Relaxed crystal structures

ZrMo2N4 (Immm), relaxed in r2SCAN:
{"group": "Immm", "cell": {"a": 2.85, "b": 5.231, "c": 10.042}, "sites": [["Zr", "2a", 0, 0, 0], ["Mo", "4j", 0.5, 0, 0.297], ["N", "8l", 0, 0.2529, 0.3681]]}

ZrMo2N4 (C2/c), relaxed in r2SCAN:
{"group": "C2/c", "cell": {"a": 12.575, "b": 5.926, "c": 5.209, "beta": 123.06}, "sites": [["Zr", "4e", 0, 0.1701, 0.25], ["Mo", "8f", 0.2519, 0.1226, 0.217], ["N", "8f", 0.126, 0.1151, 0.7482], ["N", "8f", 0.1422, 0.6201, 0.7867]]}

ZrNb2N4 (Pbcn), no spin, relaxed in r2SCAN:
{"group": "Pbcn", "cell": {"a": 10.823, "b": 6, "c": 5.278}, "sites": [["Zr", "4c", 0, 0.1563, 0.25], ["Nb", "8d", 0.2521, 0.1212, 0.9204], ["N", "8d", 0.1259, 0.116, 0.5789], ["N", "8d", 0.1394, 0.6275, 0.5983]]}

ZrNb2N4 (C2/c), no spin, relaxed in r2SCAN:
{"group": "C2/c", "cell": {"a": 12.443, "b": 6.225, "c": 5.37, "beta": 123.49}, "sites": [["Zr", "4e", 0, 0.1471, 0.25], ["Nb", "8f", 0.2623, 0.1091, 0.2237], ["N", "8f", 0.1296, 0.1135, 0.7469], ["N", "8f", 0.1404, 0.6307, 0.7845]]}

ZrMo2N4 (Cmc21), relaxed in r2SCAN:
{"group": "Cmc2_1", "cell": {"a": 11.023, "b": 5.735, "c": 5.017}, "sites": [["Zr", "4a", 0, 0.1674, 0.25], ["Mo", "8b", 0.2503, 0.1271, 0.9213], ["N", "8b", 0.1304, 0.1151, 0.5845], ["N", "8b", 0.1382, 0.6224, 0.5903]]}

ZrMo2N4 (Pbcm), relaxed in r2SCAN:
{"group": "Pbcm", "cell": {"a": 5.766, "b": 5.024, "c": 10.93}, "sites": [["Zr", "4c", 0.1803, 0.25, 0], ["Mo", "4d", 0.1274, 0.9041, 0.25], ["Mo", "4d", 0.6253, 0.913, 0.25], ["N", "8e", 0.1166, 0.5726, 0.1302], ["N", "8e", 0.6218, 0.5763, 0.1365]]}

ZrMo2N4 (P-31m), relaxed in r2SCAN:
{"group": "P-31m", "cell": {"a": 5.063, "c": 10.755}, "sites": [["Zr", "1a", 0, 0, 0], ["Zr", "2d", "1/3", "2/3", 0.5], ["Mo", "6k", 0.667, 0, 0.2509], ["N", "6k", 0.3267, 0, 0.1359], ["N", "6k", 0.334, 0, 0.3712]]}

ZrMo2N4 (Pnnm), no spin, relaxed in r2SCAN:
{"group": "Pnnm", "cell": {"a": 10.781, "b": 4.96, "c": 2.979}, "sites": [["Zr", "2a", 0, 0, 0], ["Mo", "4g", 0.2445, 0.6534, 0], ["N", "4g", 0.1388, 0.314, 0], ["N", "4g", 0.3729, 0.3255, 0]]}

ZrMo2N4 (Pmmn), relaxed in r2SCAN:
{"group": "Pmmn", "origin": 2, "cell": {"a": 5.744, "b": 11.13, "c": 4.957}, "sites": [["Zr", "4e", 0.25, 0.9893, 0.3143], ["Mo", "2a", 0.25, 0.25, 0.3474], ["Mo", "2b", 0.25, 0.75, 0.6665], ["Mo", "4f", 0.0032, 0.25, 0.8471], ["N", "4e", 0.25, 0.1374, 0.0216], ["N", "4e", 0.25, 0.8639, -0.0034], ["N", "8g", 0.0006, 0.1324, 0.5078]]}

ZrMo2N4 (Pbcm), relaxed in r2SCAN:
{"group": "Pbcm", "cell": {"a": 4.959, "b": 11.105, "c": 5.738}, "sites": [["Zr", "4d", 0.3147, 0.9925, 0.25], ["Mo", "4d", 0.3401, 0.2544, 0.25], ["Mo", "4c", 0.8466, 0.25, 0], ["N", "4d", 0.0198, 0.1387, 0.25], ["N", "4d", 0.996, 0.8655, 0.25], ["N", "8e", 0.5079, 0.1321, 0.0033]]}

ZrMo2N4 (P212121), relaxed in r2SCAN:
{"group": "P2_12_12_1", "cell": {"a": 5.742, "b": 11.12, "c": 4.958}, "sites": [["Zr", "4a", 0.373, 0.2417, 0.3123], ["Mo", "4a", 0.3733, 0.5032, 0.3496], ["Mo", "4a", 0.8759, 0.4983, 0.3418], ["N", "4a", 0.3775, 0.3892, 0.0224], ["N", "4a", 0.8726, 0.3856, 0.0043], ["N", "4a", 0.1262, 0.3809, 0.5107], ["N", "4a", 0.6224, 0.3828, 0.5092]]}

ZrMo2N4 (Pca21), no spin, relaxed in r2SCAN:
{"group": "Pca2_1", "cell": {"a": 5.013, "b": 5.722, "c": 11.118}, "sites": [["Zr", "4a", 0.9166, 0.1687, 0.007], ["Mo", "4a", 0.5904, 0.1278, 0.2477], ["Mo", "4a", 0.5919, 0.6269, 0.2556], ["N", "4a", 0.2537, 0.1165, 0.1308], ["N", "4a", 0.2637, 0.6164, 0.142], ["N", "4a", 0.2635, 0.1108, 0.3672], ["N", "4a", 0.2522, 0.6268, 0.3656]]}
